Relaxed crystal structures

CaCeRhAs2 (P63mc), relaxed in r2SCAN:
{"group": "P6_3mc", "cell": {"a": 4.198, "c": 14.941}, "sites": [["Ca", "2b", "1/3", "2/3", 0], ["Ce", "2b", "1/3", "2/3", 0.2719], ["Rh", "2a", 0, 0, 0.1306], ["As", "2a", 0, 0, 0.3846], ["As", "2b", "1/3", "2/3", 0.6496]]}

CeRhAs (P63mc), relaxed in r2SCAN:
{"group": "P6_3mc", "cell": {"a": 4.265, "c": 7.637}, "sites": [["Ce", "2a", 0, 0, 0], ["Rh", "2b", "1/3", "2/3", 0.2735], ["As", "2b", "1/3", "2/3", 0.7372]]}

CeAuGe (P63mc), relaxed in r2SCAN:
{"group": "P6_3mc", "cell": {"a": 4.484, "c": 7.934}, "sites": [["Ce", "2a", 0, 0, 0], ["Au", "2b", "1/3", "2/3", 0.267], ["Ge", "2b", "1/3", "2/3", 0.7209]]}

CeCuSn (P63mc), relaxed in r2SCAN:
{"group": "P6_3mc", "cell": {"a": 4.545, "c": 8.148}, "sites": [["Ce", "2a", 0, 0, 0], ["Cu", "2b", "1/3", "2/3", 0.2737], ["Sn", "2b", "1/3", "2/3", 0.7408]]}

CePtSb (P63mc), relaxed in r2SCAN:
{"group": "P6_3mc", "cell": {"a": 4.567, "c": 8.196}, "sites": [["Ce", "2a", 0, 0, 0], ["Pt", "2b", "1/3", "2/3", 0.2838], ["Sb", "2b", "1/3", "2/3", 0.7391]]}

CePtSn (P63mc), relaxed in r2SCAN:
{"group": "P6_3mc", "cell": {"a": 4.667, "c": 7.574}, "sites": [["Ce", "2a", 0, 0, 0], ["Pt", "2b", "1/3", "2/3", 0.2954], ["Sn", "2b", "1/3", "2/3", 0.733]]}

CeAgSi (P63mc), relaxed in r2SCAN:
{"group": "P6_3mc", "cell": {"a": 4.447, "c": 8.041}, "sites": [["Ce", "2a", 0, 0, 0], ["Ag", "2b", "1/3", "2/3", 0.2555], ["Si", "2b", "1/3", "2/3", 0.7357]]}

CePdSb (P63mc), relaxed in r2SCAN:
{"group": "P6_3mc", "cell": {"a": 4.614, "c": 8}, "sites": [["Ce", "2a", 0, 0, 0], ["Pd", "2b", "1/3", "2/3", 0.2881], ["Sb", "2b", "1/3", "2/3", 0.7353]]}

CePtBi (P63mc), relaxed in r2SCAN:
{"group": "P6_3mc", "cell": {"a": 4.738, "c": 7.884}, "sites": [["Ce", "2a", 0, 0, 0], ["Pt", "2b", "1/3", "2/3", 0.3356], ["Bi", "2b", "1/3", "2/3", 0.7314]]}
